Relaxed structures from a DFT study of the etch step CCl4(g) → CCl2 (on 2 Ni) + 2 Cl (each on 1 Si), where the CCl2 is held only through its Cl, with no bond from its C to the surface (CCl4 breaking its C-Cl bond) on bare NiSi(010), in the setting Pnma, whose b is the shortest axis

They can include metastable forms and reference structures, such as a clean host or a free molecule. Learned potentials proposed many of the starting structures, and made any amorphous part.

A slab (40 Ni and 40 Si atoms), relaxed in r2SCAN+rVV10 with the first 32 atoms held:
80
Lattice="10.1792 0 0 0 11.0949 0 0 0 25" pbc="T T F"
Si 4.181 0.468 6
Si 9.271 0.468 6
Si 1.636 2.305 6
Si 6.726 2.305 6
Ni 5.048 3.819 6
Ni 10.138 3.819 6
Ni 2.503 4.502 6
Ni 7.593 4.502 6
Si 4.181 6.016 6
Si 9.271 6.016 6
Si 1.636 7.853 6
Si 6.726 7.853 6
Ni 5.048 9.367 6
Ni 10.138 9.367 6
Ni 2.503 10.049 6
Ni 7.593 10.049 6
Ni 2.586 1.045 7.674
Ni 7.676 1.045 7.674
Ni 0.041 1.728 7.674
Ni 5.131 1.728 7.674
Si 3.453 3.242 7.674
Si 8.543 3.242 7.674
Si 0.908 5.079 7.674
Si 5.998 5.079 7.674
Ni 2.586 6.593 7.674
Ni 7.676 6.593 7.674
Ni 0.041 7.276 7.674
Ni 5.131 7.276 7.674
Si 3.453 8.79 7.674
Si 8.543 8.79 7.674
Si 0.908 10.626 7.674
Si 5.998 10.626 7.674
Si 4.18 5.852 9.196
Si 9.27 5.852 9.196
Si 1.635 8.017 9.196
Si 6.725 8.017 9.196
Si 4.164 0.571 9.425
Si 9.253 0.57 9.425
Si 1.619 2.203 9.425
Si 6.708 2.203 9.425
Ni 5.028 3.724 9.368
Ni 10.118 3.723 9.367
Ni 2.472 4.403 9.354
Ni 7.562 4.403 9.354
Ni 5.017 9.465 9.353
Ni 10.107 9.466 9.355
Ni 2.484 10.145 9.367
Ni 7.573 10.145 9.368
Ni 2.581 6.606 10.631
Ni 7.671 6.606 10.632
Ni 0.036 7.262 10.632
Ni 5.126 7.263 10.631
Si 0.878 5.157 10.909
Si 5.967 5.158 10.909
Si 3.423 8.711 10.909
Si 8.512 8.711 10.909
Si 3.486 3.318 11.163
Si 8.576 3.319 11.162
Si 6.03 10.549 11.162
Si 0.942 10.55 11.163
Ni 2.538 1.102 11.252
Ni 7.627 1.102 11.253
Ni 5.083 1.67 11.254
Ni 10.172 1.671 11.253
Ni 2.462 4.94 12.517
Ni 7.551 4.94 12.517
Ni 5.007 8.926 12.519
Ni 10.096 8.93 12.517
Si 4.125 0.001 12.617
Si 9.214 0.002 12.615
Si 1.581 2.771 12.617
Si 6.67 2.773 12.616
Ni 4.966 4.197 12.606
Ni 10.057 4.194 12.605
Si 4.26 6.422 12.585
Si 9.352 6.418 12.585
Si 1.715 7.449 12.584
Si 6.807 7.449 12.586
Ni 2.421 9.673 12.606
Ni 7.511 9.673 12.606

A slab (1 C, 4 Cl, 40 Ni and 40 Si atoms), relaxed in r2SCAN+rVV10 with the first 32 atoms held:
85
Lattice="10.1792 0 0 0 11.0949 0 0 0 25" pbc="T T F"
Si 4.181 0.468 6
Si 9.271 0.468 6
Si 1.636 2.305 6
Si 6.726 2.305 6
Ni 5.048 3.819 6
Ni 10.138 3.819 6
Ni 2.503 4.502 6
Ni 7.593 4.502 6
Si 4.181 6.016 6
Si 9.271 6.016 6
Si 1.636 7.853 6
Si 6.726 7.853 6
Ni 5.048 9.367 6
Ni 10.138 9.367 6
Ni 2.503 10.049 6
Ni 7.593 10.049 6
Ni 2.586 1.045 7.674
Ni 7.676 1.045 7.674
Ni 0.041 1.728 7.674
Ni 5.131 1.728 7.674
Si 3.453 3.242 7.674
Si 8.543 3.242 7.674
Si 0.908 5.079 7.674
Si 5.998 5.079 7.674
Ni 2.586 6.593 7.674
Ni 7.676 6.593 7.674
Ni 0.041 7.276 7.674
Ni 5.131 7.276 7.674
Si 3.453 8.79 7.674
Si 8.543 8.79 7.674
Si 0.908 10.626 7.674
Si 5.998 10.626 7.674
Si 4.171 5.843 9.197
Si 9.266 5.842 9.188
Si 1.642 8.027 9.184
Si 6.723 8.019 9.192
Ni 10.103 9.46 9.336
Si 4.173 0.569 9.422
Si 9.251 0.557 9.407
Si 1.616 2.2 9.408
Si 6.722 2.199 9.427
Ni 5.038 3.719 9.358
Ni 10.117 3.722 9.368
Ni 2.46 4.388 9.403
Ni 7.568 4.396 9.376
Ni 5.018 9.466 9.357
Ni 2.488 10.15 9.367
Ni 7.566 10.146 9.367
Ni 2.564 6.609 10.62
Ni 7.671 6.613 10.626
Ni 0.032 7.275 10.593
Ni 5.125 7.26 10.627
Si 5.966 5.162 10.909
Si 3.424 8.709 10.907
Si 8.516 8.725 10.906
Si 0.817 5.17 10.955
Ni 2.542 1.087 11.224
Ni 10.175 1.638 11.216
Si 3.557 3.317 11.174
Si 8.657 3.351 11.206
Si 0.938 10.526 11.157
Si 6.038 10.548 11.177
Ni 7.643 1.109 11.264
Ni 5.102 1.66 11.252
Si 1.547 2.822 12.429
Ni 2.477 4.932 12.47
Ni 7.565 4.95 12.509
Si 9.31 6.517 12.549
Ni 5.004 8.925 12.52
Ni 10.098 8.906 12.531
Si 4.126 0.009 12.632
Si 6.684 2.783 12.585
Ni 4.991 4.22 12.639
Si 4.258 6.432 12.584
Si 1.737 7.459 12.58
Si 6.798 7.453 12.583
Ni 2.428 9.68 12.604
Ni 7.52 9.67 12.615
Si 9.226 11.092 12.627
Ni 10.066 4.294 12.811
Cl 9.437 3.681 14.908
Cl 1.485 1.754 15.269
C 0.702 3.174 16
Cl 1.828 4.508 16.097
Cl 0.04 2.761 17.57

A slab (1 C, 4 Cl, 40 Ni and 40 Si atoms), relaxed in r2SCAN+rVV10 with the first 32 atoms held:
85
Lattice="10.1792 0 0 0 11.0949 0 0 0 25" pbc="T T F"
Si 4.181 0.468 6
Si 9.271 0.468 6
Si 1.636 2.305 6
Si 6.726 2.305 6
Ni 5.048 3.819 6
Ni 10.138 3.819 6
Ni 2.503 4.502 6
Ni 7.593 4.502 6
Si 4.181 6.016 6
Si 9.271 6.016 6
Si 1.636 7.853 6
Si 6.726 7.853 6
Ni 5.048 9.367 6
Ni 10.138 9.367 6
Ni 2.503 10.049 6
Ni 7.593 10.049 6
Ni 2.586 1.045 7.674
Ni 7.676 1.045 7.674
Ni 0.041 1.728 7.674
Ni 5.131 1.728 7.674
Si 3.453 3.242 7.674
Si 8.543 3.242 7.674
Si 0.908 5.079 7.674
Si 5.998 5.079 7.674
Ni 2.586 6.593 7.674
Ni 7.676 6.593 7.674
Ni 0.041 7.276 7.674
Ni 5.131 7.276 7.674
Si 3.453 8.79 7.674
Si 8.543 8.79 7.674
Si 0.908 10.626 7.674
Si 5.998 10.626 7.674
Si 4.185 5.839 9.183
Si 9.266 5.841 9.183
Si 1.636 8.035 9.185
Si 6.713 8.028 9.191
Ni 2.471 4.402 9.349
Si 4.161 0.576 9.415
Si 9.265 0.576 9.424
Si 1.618 2.209 9.411
Si 6.716 2.203 9.42
Ni 5.031 3.716 9.364
Ni 10.113 3.718 9.372
Ni 7.559 4.401 9.352
Ni 5.004 9.481 9.395
Ni 10.112 9.479 9.381
Ni 2.482 10.153 9.373
Ni 7.582 10.151 9.355
Ni 2.579 6.604 10.59
Ni 7.666 6.605 10.61
Ni 0.035 7.257 10.601
Ni 5.108 7.26 10.613
Si 0.877 5.158 10.898
Si 5.964 5.157 10.905
Si 8.503 8.7 10.895
Si 3.368 8.708 10.96
Ni 2.541 1.131 11.233
Ni 5.091 1.679 11.24
Si 3.51 3.344 11.168
Si 8.575 3.326 11.175
Si 1.03 10.512 11.223
Si 6.099 10.552 11.165
Ni 7.643 1.119 11.254
Ni 0.002 1.669 11.252
Ni 2.467 4.973 12.514
Ni 7.548 4.956 12.519
Si 1.671 7.358 12.544
Ni 5.037 8.933 12.463
Ni 10.094 8.901 12.49
Si 4.111 11.048 12.463
Si 1.58 2.805 12.576
Si 6.677 2.771 12.647
Ni 4.981 4.205 12.62
Ni 10.055 4.219 12.608
Si 4.285 6.423 12.582
Si 9.336 6.438 12.569
Si 6.807 7.425 12.579
Ni 7.533 9.642 12.63
Si 9.225 11.074 12.559
Ni 2.439 9.58 12.822
Cl 2.183 9.667 15.113
Cl 3.771 1.032 15.47
Cl 0.882 1.147 15.603
C 2.308 0.189 15.997
Cl 2.38 10.943 17.719

A slab (1 C, 4 Cl, 40 Ni and 40 Si atoms), relaxed in r2SCAN+rVV10 with the first 32 atoms held:
85
Lattice="10.1792 0 0 0 11.0949 0 0 0 25" pbc="T T F"
Si 4.181 0.468 6
Si 9.271 0.468 6
Si 1.636 2.305 6
Si 6.726 2.305 6
Ni 5.048 3.819 6
Ni 10.138 3.819 6
Ni 2.503 4.502 6
Ni 7.593 4.502 6
Si 4.181 6.016 6
Si 9.271 6.016 6
Si 1.636 7.853 6
Si 6.726 7.853 6
Ni 5.048 9.367 6
Ni 10.138 9.367 6
Ni 2.503 10.049 6
Ni 7.593 10.049 6
Ni 2.586 1.045 7.674
Ni 7.676 1.045 7.674
Ni 0.041 1.728 7.674
Ni 5.131 1.728 7.674
Si 3.453 3.242 7.674
Si 8.543 3.242 7.674
Si 0.908 5.079 7.674
Si 5.998 5.079 7.674
Ni 2.586 6.593 7.674
Ni 7.676 6.593 7.674
Ni 0.041 7.276 7.674
Ni 5.131 7.276 7.674
Si 3.453 8.79 7.674
Si 8.543 8.79 7.674
Si 0.908 10.626 7.674
Si 5.998 10.626 7.674
Si 4.185 5.845 9.187
Si 9.269 5.844 9.188
Si 1.636 8.03 9.19
Si 6.715 8.024 9.192
Ni 2.471 4.404 9.34
Si 4.158 0.573 9.42
Si 9.266 0.573 9.427
Si 1.62 2.205 9.42
Si 6.712 2.207 9.418
Ni 5.028 3.721 9.37
Ni 10.117 3.721 9.363
Ni 7.56 4.402 9.358
Ni 5.003 9.473 9.374
Ni 10.114 9.474 9.377
Ni 2.481 10.148 9.368
Ni 7.581 10.149 9.36
Ni 2.58 6.603 10.596
Ni 7.669 6.605 10.617
Ni 0.039 7.254 10.615
Ni 5.107 7.268 10.623
Si 0.886 5.144 10.905
Si 5.961 5.166 10.906
Si 8.511 8.7 10.896
Si 3.375 8.721 10.964
Si 6.064 10.554 11.149
Ni 7.636 1.11 11.243
Ni 5.082 1.682 11.24
Si 3.481 3.341 11.164
Si 8.59 3.321 11.169
Si 1.023 10.51 11.216
Ni 2.544 1.123 11.251
Ni 0.011 1.67 11.254
Ni 7.548 4.944 12.511
Ni 2.465 4.972 12.531
Si 1.68 7.375 12.54
Ni 5.032 8.935 12.489
Ni 10.089 8.906 12.507
Si 4.137 11.072 12.534
Si 1.591 2.785 12.64
Si 6.673 2.774 12.613
Ni 4.971 4.199 12.605
Ni 10.064 4.203 12.614
Si 4.279 6.427 12.587
Si 9.341 6.415 12.569
Si 6.817 7.442 12.581
Ni 7.523 9.666 12.602
Si 9.221 11.09 12.557
Ni 2.436 9.598 12.807
Cl 2.13 10.351 15.007
Cl 9.912 8.827 15.768
Cl 2.349 7.676 16.179
C 1.398 9.149 16.223
Cl 1.482 9.915 17.804
